Relaxed structures: Sn(100) on TiO2(101) (rutile structure)

The metal film is strained to fit the substrate, and the learned potential PET-MAD placed it. DFT then relaxed the substrate's upper half and the film's two nearest planes, with the rest of the film rigid.

The strained film alone (64 Sn atoms), relaxed in r2SCAN+rVV10:
64
Lattice="-10.9033 4.5833 0 0 -13.75 0 0 0 31.2423" pbc="T T F"
Sn -1.838 -7.253 16.941
Sn -0.494 -4.416 16.933
Sn -0.587 -11.487 17.002
Sn -3.214 -10.106 17.023
Sn -6.034 -9.216 17.006
Sn -8.676 -7.862 17.041
Sn -4.663 -6.354 17.014
Sn -7.329 -5.028 16.975
Sn -10.122 -4.052 16.995
Sn -3.327 -3.508 16.986
Sn -5.909 -2.065 17.014
Sn -8.748 -1.204 17.022
Sn -1.944 -0.646 17.035
Sn -4.565 0.76 17.02
Sn -7.393 1.666 17.032
Sn -10.043 3.015 16.98
Sn -1.288 -12.998 19.712
Sn -3.846 -11.459 19.699
Sn -6.751 -10.712 19.711
Sn -9.275 -9.127 19.738
Sn -2.463 -8.547 19.724
Sn -5.386 -7.856 19.709
Sn -7.92 -6.268 19.707
Sn -1.102 -5.689 19.66
Sn -10.839 -5.554 19.704
Sn -4.02 -4.988 19.713
Sn -6.557 -3.408 19.7
Sn -9.473 -2.683 19.72
Sn -2.655 -2.128 19.73
Sn -5.192 -0.553 19.732
Sn -8.112 0.171 19.716
Sn -10.634 1.765 19.712
Sn -0.351 -11.012 22.677
Sn -3.418 -10.582 22.677
Sn -5.803 -8.72 22.677
Sn -8.87 -8.29 22.677
Sn -2.055 -7.717 22.677
Sn -4.44 -5.855 22.677
Sn -7.507 -5.426 22.677
Sn -0.692 -4.853 22.677
Sn -9.892 -3.564 22.677
Sn -3.077 -2.991 22.677
Sn -6.144 -2.561 22.677
Sn -8.529 -0.699 22.677
Sn -1.714 -0.126 22.677
Sn -4.781 0.304 22.677
Sn -7.166 2.166 22.677
Sn -10.232 2.595 22.677
Sn -1.374 -13.16 25.61
Sn -3.759 -11.298 25.61
Sn -6.825 -10.868 25.61
Sn -0.011 -10.295 25.61
Sn -9.21 -9.006 25.61
Sn -2.396 -8.433 25.61
Sn -5.462 -8.004 25.61
Sn -7.847 -6.142 25.61
Sn -1.033 -5.569 25.61
Sn -4.099 -5.139 25.61
Sn -6.484 -3.277 25.61
Sn -9.551 -2.847 25.61
Sn -2.737 -2.275 25.61
Sn -5.122 -0.413 25.61
Sn -8.188 0.017 25.61
Sn -10.573 1.879 25.61

The substrate's slab alone (96 O and 48 Ti atoms), relaxed in r2SCAN+rVV10:
144
Lattice="-10.9033 4.5833 0 0 -13.75 0 0 0 31.2423" pbc="T T F"
O -4.374 -10.49 5.5
O -7.1 -10.135 5.5
O -1.648 -10.135 5.5
O -9.826 -5.907 5.5
O -4.374 -5.907 5.5
O -7.1 -5.552 5.5
O -1.648 -5.551 5.5
O -9.826 -1.323 5.5
O -4.374 -1.323 5.5
O -7.1 -0.968 5.5
O -1.648 -0.968 5.5
O -9.826 3.26 5.5
Ti -5.825 -11.217 6.308
Ti -0.374 -11.216 6.308
Ti -8.551 -9.409 6.308
Ti -3.099 -9.409 6.308
Ti -5.825 -6.633 6.308
Ti -0.374 -6.633 6.308
Ti -8.551 -4.825 6.308
Ti -3.099 -4.825 6.308
Ti -5.825 -2.05 6.308
Ti -0.374 -2.05 6.308
Ti -8.551 -0.242 6.308
Ti -3.099 -0.242 6.308
O -2.025 -12.364 6.947
O -10.203 -8.261 6.947
O -4.751 -8.261 6.947
O -7.477 -7.781 6.947
O -2.025 -7.781 6.947
O -10.203 -3.677 6.947
O -4.751 -3.677 6.947
O -7.477 -3.198 6.947
O -2.025 -3.198 6.947
O -10.203 0.906 6.947
O -4.751 0.906 6.947
O -7.477 1.386 6.947
O -5.959 -10.54 7.987
O -0.508 -10.54 7.987
O -8.685 -10.084 7.987
O -3.234 -10.084 7.987
O -5.959 -5.957 7.987
O -0.508 -5.957 7.987
O -8.685 -5.501 7.987
O -3.234 -5.501 7.987
O -5.959 -1.374 7.987
O -0.508 -1.374 7.987
O -8.685 -0.917 7.987
O -3.234 -0.917 7.987
Ti -2.11 -11.615 8.649
Ti -10.287 -9.01 8.648
Ti -4.836 -9.01 8.648
Ti -7.561 -7.032 8.649
Ti -2.11 -7.032 8.649
Ti -10.287 -4.426 8.648
Ti -4.836 -4.426 8.648
Ti -7.561 -2.449 8.649
Ti -2.11 -2.449 8.649
Ti -10.287 0.157 8.648
Ti -4.836 0.157 8.648
Ti -7.561 2.135 8.649
O -0.896 -12.853 9.462
O -6.348 -8.27 9.462
O -0.896 -8.27 9.462
O -9.074 -7.772 9.462
O -3.622 -7.772 9.462
O -6.348 -3.686 9.462
O -0.896 -3.686 9.462
O -9.074 -3.189 9.462
O -3.622 -3.189 9.462
O -6.348 0.897 9.462
O -9.074 1.395 9.462
O -3.622 1.395 9.462
O -7.539 -10.569 10.417
O -2.087 -10.569 10.417
O -4.813 -10.056 10.417
O -7.539 -5.986 10.417
O -2.087 -5.986 10.417
O -10.265 -5.472 10.417
O -4.813 -5.472 10.417
O -7.539 -1.403 10.417
O -2.087 -1.403 10.417
O -10.265 -0.889 10.417
O -4.813 -0.889 10.417
O -10.265 3.695 10.417
Ti -3.609 -11.301 11.237
Ti -6.335 -9.324 11.237
Ti -0.883 -9.324 11.237
Ti -9.06 -6.717 11.237
Ti -3.609 -6.717 11.237
Ti -6.335 -4.74 11.237
Ti -0.883 -4.74 11.237
Ti -9.06 -2.134 11.237
Ti -3.609 -2.134 11.237
Ti -6.335 -0.157 11.237
Ti -0.883 -0.157 11.237
Ti -9.06 2.449 11.237
O -7.934 -8.25 11.9
O -2.482 -8.25 11.9
O -10.66 -7.791 11.9
O -5.208 -7.791 11.9
O -7.934 -3.667 11.9
O -2.482 -3.667 11.9
O -10.66 -3.208 11.9
O -5.208 -3.208 11.9
O -7.934 0.917 11.9
O -2.482 0.917 11.9
O -10.66 1.375 11.9
O -5.208 1.375 11.9
O -3.692 -10.552 12.939
O -6.417 -10.073 12.939
O -0.966 -10.073 12.939
O -9.143 -5.969 12.939
O -3.692 -5.969 12.939
O -6.417 -5.489 12.939
O -0.966 -5.489 12.939
O -9.143 -1.385 12.939
O -3.692 -1.385 12.939
O -6.417 -0.906 12.939
O -0.966 -0.906 12.939
O -9.143 3.198 12.939
Ti -8.067 -8.925 13.58
Ti -2.616 -8.925 13.58
Ti -10.793 -7.117 13.58
Ti -5.341 -7.117 13.58
Ti -8.067 -4.341 13.58
Ti -2.616 -4.341 13.58
Ti -10.793 -2.533 13.58
Ti -5.341 -2.533 13.58
Ti -8.067 0.242 13.58
Ti -2.616 0.242 13.58
Ti -10.793 2.05 13.58
Ti -5.341 2.05 13.58
O -1.342 -12.426 14.387
O -9.519 -8.198 14.387
O -4.068 -8.198 14.387
O -6.793 -7.843 14.387
O -1.342 -7.843 14.387
O -9.519 -3.615 14.387
O -4.068 -3.615 14.387
O -6.793 -3.26 14.387
O -1.342 -3.26 14.387
O -9.519 0.968 14.387
O -4.068 0.968 14.387
O -6.793 1.324 14.387

The strained film alone (64 Sn atoms), relaxed in r2SCAN+rVV10:
64
Lattice="-10.9033 4.5833 0 0 -13.75 0 0 0 31.2423" pbc="T T F"
Sn -0.223 -11.293 16.88
Sn -2.862 -9.936 16.877
Sn -5.675 -9.001 16.88
Sn -8.314 -7.644 16.877
Sn -1.499 -7.071 16.877
Sn -4.312 -6.136 16.88
Sn -6.951 -4.78 16.877
Sn -0.136 -4.207 16.877
Sn -9.764 -3.845 16.88
Sn -2.949 -3.272 16.88
Sn -5.588 -1.915 16.877
Sn -8.401 -0.98 16.88
Sn -1.586 -0.407 16.88
Sn -4.225 0.949 16.877
Sn -7.038 1.884 16.88
Sn -9.677 3.241 16.877
Sn -0.955 -12.832 19.582
Sn -3.495 -11.267 19.583
Sn -6.407 -10.54 19.582
Sn -8.947 -8.975 19.583
Sn -2.133 -8.402 19.583
Sn -5.044 -7.675 19.583
Sn -7.584 -6.111 19.583
Sn -0.77 -5.538 19.583
Sn -10.496 -5.384 19.582
Sn -3.681 -4.811 19.582
Sn -6.221 -3.246 19.583
Sn -9.133 -2.519 19.582
Sn -2.318 -1.946 19.582
Sn -4.858 -0.382 19.583
Sn -7.77 0.346 19.582
Sn -10.31 1.91 19.583
Sn -0.008 -10.828 22.551
Sn -3.075 -10.398 22.551
Sn -5.46 -8.536 22.551
Sn -8.527 -8.107 22.551
Sn -1.712 -7.534 22.551
Sn -4.097 -5.672 22.551
Sn -7.164 -5.242 22.551
Sn -0.349 -4.669 22.551
Sn -9.549 -3.38 22.551
Sn -2.734 -2.807 22.551
Sn -5.801 -2.378 22.551
Sn -8.186 -0.516 22.551
Sn -1.371 0.057 22.551
Sn -4.438 0.487 22.551
Sn -6.823 2.349 22.551
Sn -9.889 2.779 22.551
Sn -1.031 -12.977 25.485
Sn -3.416 -11.115 25.485
Sn -6.482 -10.685 25.485
Sn -8.867 -8.823 25.485
Sn -2.053 -8.25 25.485
Sn -5.119 -7.82 25.485
Sn -7.504 -5.958 25.485
Sn -10.571 -5.529 25.485
Sn -0.69 -5.385 25.485
Sn -3.756 -4.956 25.485
Sn -6.141 -3.094 25.485
Sn -9.208 -2.664 25.485
Sn -2.394 -2.091 25.485
Sn -4.779 -0.229 25.485
Sn -7.845 0.2 25.485
Sn -10.23 2.063 25.485
